Relaxed surfaces of AlCuF6 (R-3)

Miller indices refer to the conventional cell with roughly a = 4.9 Å, c = 12.8 Å. A slab's termination, or an adsorbate's site, needn't be the most stable one. Unless it was free, the lattice is the bulk crystal's, which may come from another functional.

A (11-20) slab (5 Al, 5 Cu and 30 F atoms, net moment 6 μB), relaxed in r2SCAN+rVV10:
40
Lattice="5.0628 0 0 0.6306 6.9046 0 0 0 25.4082" pbc="T T F"
F 3.241 2.98 6.483
F 1.255 0.579 7.042
F 3.05 5.264 7.378
Cu 2.577 0.081 8.018
Al 2.839 3.532 7.984
F 2.782 1.795 8.637
F 1.26 3.85 8.68
F 4.771 6.5 8.839
F 3.85 3.921 9.363
F 2.119 6.373 9.613
F 0.193 1.681 9.724
Cu 0.33 3.444 10.326
Al 0.641 6.89 10.363
F 5.467 5.197 10.981
F 3.526 0.461 11.168
F 1.927 3.02 11.206
F 0.915 0.473 11.861
F 4.384 3 11.852
F 2.98 5.133 12.095
Cu 2.531 0 12.704
Al 2.847 3.452 12.704
F 2.714 1.772 13.314
F 4.778 6.432 13.547
F 1.31 3.905 13.556
F 3.766 3.884 14.202
F 2.167 6.444 14.24
F 0.226 1.708 14.428
Al 5.052 0.015 15.045
Cu 5.363 3.46 15.082
F 5.501 5.223 15.684
F 3.574 0.531 15.795
F 1.844 2.984 16.046
F 0.922 0.405 16.57
F 4.434 3.054 16.728
F 2.911 5.11 16.771
Al 2.855 3.372 17.424
Cu 3.117 6.824 17.39
F 2.643 1.64 18.031
F 4.438 6.326 18.366
F 2.452 3.924 18.925

A (01-15) slab (10 Al, 10 Cu and 60 F atoms, net moment 12 μB), relaxed in r2SCAN+rVV10:
80
Lattice="8.397 0 0 -2.6723 9.0893 0 0 0 24.9879" pbc="T T F"
F 0.415 7.406 6.468
F 1.332 1.481 7.383
F 0.178 3.728 7.388
F 4.863 0.781 7.72
F 3.624 5.294 7.656
F -1.506 7.918 7.936
Cu 1.672 3.183 7.976
Cu 0.147 7.17 8.12
F 3.317 2.676 8.449
F 1.886 6.936 8.358
F 7.7 0.447 8.707
F 6.381 5.015 8.695
Al 1.067 0.404 8.81
F 2.807 0.252 9.116
F 1.705 4.565 9.094
Al 4.364 1.361 9.209
Al 3.108 5.78 9.187
F 4.246 7.162 9.385
F 5.668 2.549 9.47
F 1.037 1.908 9.849
F -0.181 6.729 9.84
F 5.281 0.044 10.119
F 4.125 4.645 10.131
Cu 5.956 4.236 10.264
Cu 4.413 8.772 10.326
F -1.983 8.451 10.407
F -0.617 3.756 10.558
F 3.642 1.796 10.848
F 2.321 6.245 10.799
F 6.183 5.923 11.136
F 7.44 1.311 11.229
Al 0.348 2.562 11.44
Al -0.947 7.114 11.453
F 0.299 8.399 11.618
F 1.661 3.794 11.662
F 5.544 3.414 12.044
F 4.164 7.94 11.968
F 0.098 5.884 12.215
F 1.407 1.339 12.251
Cu 3.243 0.953 12.494
Cu 1.906 5.498 12.494
F 5.078 0.567 12.737
F 3.715 5.112 12.772
F -1.731 7.582 12.944
F -0.351 3.056 13.02
F 2.152 7.202 13.325
F 3.514 2.597 13.37
Al 4.759 3.882 13.535
Al 3.465 8.434 13.548
F 7.442 0.595 13.759
F 6.027 5.073 13.852
F 2.844 0.11 14.14
F 1.492 4.751 14.189
F 4.43 7.24 14.43
F 5.796 2.545 14.581
Cu -0.6 2.224 14.662
Cu 6.254 6.76 14.724
F 1.205 1.863 14.869
F -0.312 6.351 14.857
F 3.994 4.267 15.148
F 2.776 9.088 15.139
F -1.855 8.447 15.518
F -0.434 3.834 15.603
Al 2.121 0.546 15.779
Al 0.705 5.216 15.801
F 3.678 1.655 15.872
F 2.108 6.431 15.894
Al 5.419 1.503 16.178
F 7.182 1.459 16.281
F 5.829 5.981 16.293
F 0.496 8.32 16.539
F 1.927 4.06 16.63
Cu 3.666 3.826 16.868
Cu 2.141 7.813 17.011
F 5.319 3.078 17.052
F 1.622 1.126 17.267
F 0.189 5.702 17.331
F 5.153 0.425 17.605
F 3.635 7.268 17.599
F 3.398 3.59 18.52

A (01-12) slab (3 Al, 3 Cu and 18 F atoms, net moment 6 μB), relaxed in r2SCAN+rVV10:
24
Lattice="4.737 0 0 0 5.0628 0 0 0 24.5783" pbc="T T F"
F 1.795 3.036 7.012
F 3.919 2.1 8.301
F 3.379 4.743 8.258
Cu 2.383 3.164 8.701
Al 4.669 0.653 8.964
F 1.444 1.554 9.143
F 0.875 4.238 9.147
F 4.023 0.788 10.569
F 2.961 3.322 10.597
F 0.9 2.518 11.804
F 1.504 4.998 11.787
Cu 0 0.946 12.289
Al 2.368 3.477 12.289
F 3.233 1.956 12.792
F 3.837 4.437 12.775
F 0.714 1.104 14.009
F 1.776 3.633 13.981
F 3.293 0.338 15.436
F 3.862 2.716 15.431
Al 0.068 1.239 15.615
Cu 2.354 3.79 15.877
F 1.358 2.212 16.32
F 0.818 4.855 16.278
F 2.942 3.919 17.567

A (10-14) slab (5 Al, 5 Cu and 30 F atoms, net moment 6 μB), relaxed in r2SCAN+rVV10:
40
Lattice="4.737 0 0 0 6.9333 0 0 0 26.1346" pbc="T T F"
F 3.329 4.026 6.72
F 1.107 0.648 6.943
Cu 2.366 0.226 8.036
F 2.958 1.958 7.959
F 1.749 5.42 8.037
Al 2.431 3.72 8.079
F 0.898 3.208 8.822
F 3.868 6.653 8.968
F 3.261 4.039 9.585
F 1.412 0.608 9.754
Cu 0.03 3.474 10.544
F 0.627 5.256 10.543
Al 4.725 0.034 10.565
F 4.065 1.732 10.564
F 3.246 6.405 11.428
F 1.547 2.924 11.486
F 0.804 0.315 12.168
F 3.857 3.78 12.172
F 2.986 1.551 13.074
Al 2.368 3.236 13.067
F 1.751 4.922 13.06
Cu 2.368 6.703 13.067
F 0.88 2.693 13.963
F 3.933 6.158 13.967
F 3.19 3.549 14.649
F 1.491 0.068 14.707
F 4.11 1.217 15.592
Cu 4.707 2.999 15.591
F 0.672 4.741 15.571
Al 0.012 6.439 15.57
F 3.325 5.865 16.38
F 1.476 2.434 16.55
F 0.869 6.753 17.167
F 3.839 3.264 17.313
F 2.988 1.053 18.097
Al 2.306 2.753 18.055
Cu 2.371 6.247 18.098
F 1.779 4.515 18.176
F 3.63 5.825 19.192
F 1.408 2.447 19.414

A (01-12) slab (3 Al, 3 Cu and 18 F atoms, net moment 6 μB), relaxed in r2SCAN+rVV10:
24
Lattice="4.737 0 0 0 5.0628 0 0 0 24.4155" pbc="T T F"
F 0.584 4.987 7.069
F 3.802 1.498 8.223
F 3.258 4.061 8.266
Al 0.012 5.055 8.673
Cu 2.396 2.535 8.844
F 1.446 0.982 9.217
F 0.838 3.513 9.171
F 4.122 0.153 10.41
F 3.075 2.698 10.564
F 0.911 1.897 11.733
F 1.522 4.369 11.736
Cu 0 0.315 12.208
Al 2.368 2.847 12.208
F 3.215 1.324 12.68
F 3.826 3.797 12.682
F 1.662 2.995 13.851
F 0.615 0.478 14.006
F 3.899 2.181 15.245
F 3.291 4.712 15.199
Cu 2.341 3.159 15.571
Al 4.725 0.638 15.742
F 1.479 1.632 16.149
F 0.935 4.195 16.192
F 4.153 0.706 17.346

A (0001) slab (6 Al, 6 Cu and 36 F atoms, net moment 12 μB), relaxed in r2SCAN+rVV10:
48
Lattice="4.737 0 0 0 8.2047 0 0 0 26.9216" pbc="T T F"
F 1.48 2.823 7.223
F 3.645 3.951 8.062
F 1.391 5.18 8.121
F 4.096 1.284 8.177
F 4.304 6.933 8.228
F 1.682 0.566 8.413
Cu 2.594 2.336 8.464
Cu 4.615 5.221 9.033
Al 0.151 0.09 9.234
F 0.576 3.909 10.209
F 1.024 6.958 10.201
F 3.151 2.558 10.292
F 3.204 5.565 10.29
F 3.394 8.056 10.304
F 0.658 1.38 10.401
Al 4.634 2.692 11.349
Al 2.483 6.838 11.319
F 1.749 5.51 12.326
F 4.006 1.4 12.444
F 1.413 2.871 12.366
F 3.868 3.947 12.362
F 3.891 6.891 12.432
F 1.575 8.055 12.351
Cu 0 0 13.461
Cu 2.368 4.102 13.461
F 0.846 1.314 14.49
F 0.731 6.805 14.477
F 3.162 0.15 14.57
F 2.988 2.695 14.596
F 0.869 4.258 14.56
F 3.324 5.334 14.555
Al 2.254 1.366 15.603
Al 0.103 5.512 15.573
F 4.079 6.825 16.521
F 1.343 0.148 16.617
F 1.533 2.64 16.631
F 1.586 5.647 16.63
F 3.713 1.247 16.721
F 4.161 4.296 16.712
Al 4.586 8.115 17.688
Cu 0.122 2.984 17.889
Cu 2.143 5.869 18.458
F 3.055 7.639 18.509
F 0.433 1.272 18.693
F 0.641 6.921 18.745
F 3.346 3.025 18.8
F 1.092 4.254 18.86
F 3.257 5.381 19.698

A (01-12) slab (5 Al, 5 Cu and 30 F atoms, net moment 10 μB), relaxed in r2SCAN+rVV10 with the first 14 atoms held:
40
Lattice="4.737 0 0 0 5.0628 0 0 0 31.4829" pbc="T T F"
F 3.21 1.947 12.748
F 3.84 4.418 12.747
F 1.739 3.631 13.975
F 0.63 1.108 14.056
F 3.266 0.32 15.283
F 3.895 2.791 15.282
Al 0 1.261 15.741
Cu 2.368 3.793 15.741
F 1.471 2.202 16.2
F 0.842 4.794 16.201
F 4.107 1.415 17.427
F 2.998 3.955 17.508
F 1.527 0.575 18.735
F 0.897 3.167 18.735
F 1.803 3.049 6.985
F 3.383 4.757 8.248
F 3.924 2.111 8.291
Cu 2.386 3.176 8.674
Al 4.673 0.665 8.959
F 1.449 1.566 9.124
F 0.881 4.249 9.131
F 4.05 0.793 10.57
F 2.954 3.332 10.568
F 0.895 2.524 11.821
F 1.507 5.003 11.814
Cu 4.734 0.947 12.318
Al 2.376 3.475 12.251
Cu 0.003 1.575 19.165
Al 2.361 4.11 19.232
F 3.23 2.582 19.668
F 3.842 5.062 19.661
F 0.687 1.73 20.913
F 1.783 4.254 20.915
F 3.288 0.956 22.359
F 3.856 3.337 22.352
Al 0.064 1.857 22.524
Cu 2.351 4.409 22.809
F 0.813 0.411 23.192
F 1.354 2.828 23.235
F 2.934 4.536 24.498
